Relaxed point defects in Sc5GeS5 (C2/m)

Each is one defect in a periodic cell, named by the atoms that it adds and removes. Nearby atoms may have rearranged, and its site needn't be the most stable one. Unless it was free, the lattice is the bulk crystal's, which may come from another functional.

One interstitial He atom (Ge2HeS10Sc10), relaxed in r2SCAN with the lattice free:
23
Lattice="-5.9058 2.6348 0.0047 2.3479 -5.2685 -7.067 -2.3471 -5.2691 7.0677" pbc="T T T"
Sc 2.3 -5.273 -7.008
S -2.362 -2.639 -4.656
Sc -2.441 -5.266 -4.619
S 1.127 -7.815 -3.476
S 1.126 -2.732 -3.473
Sc -1.21 -7.902 -2.325
S -1.291 -5.273 -2.288
Sc -1.212 -2.646 -2.325
Sc -3.64 -5.267 -1.187
Sc -3.641 -0.011 -1.181
S -3.544 -2.639 -1.053
S -3.538 -7.908 -1.043
Ge -0.047 -7.908 0.059
Sc -0.047 -5.274 0.059
Ge -0.047 -2.639 0.059
S -2.462 -5.274 1.166
S -2.456 -0.005 1.176
Sc -2.36 -7.914 1.311
Sc -2.359 -2.633 1.304
Sc -4.79 -5.28 2.449
S -4.699 -2.639 2.406
He -1.221 -5.274 3.593
S -3.649 -5.274 4.785
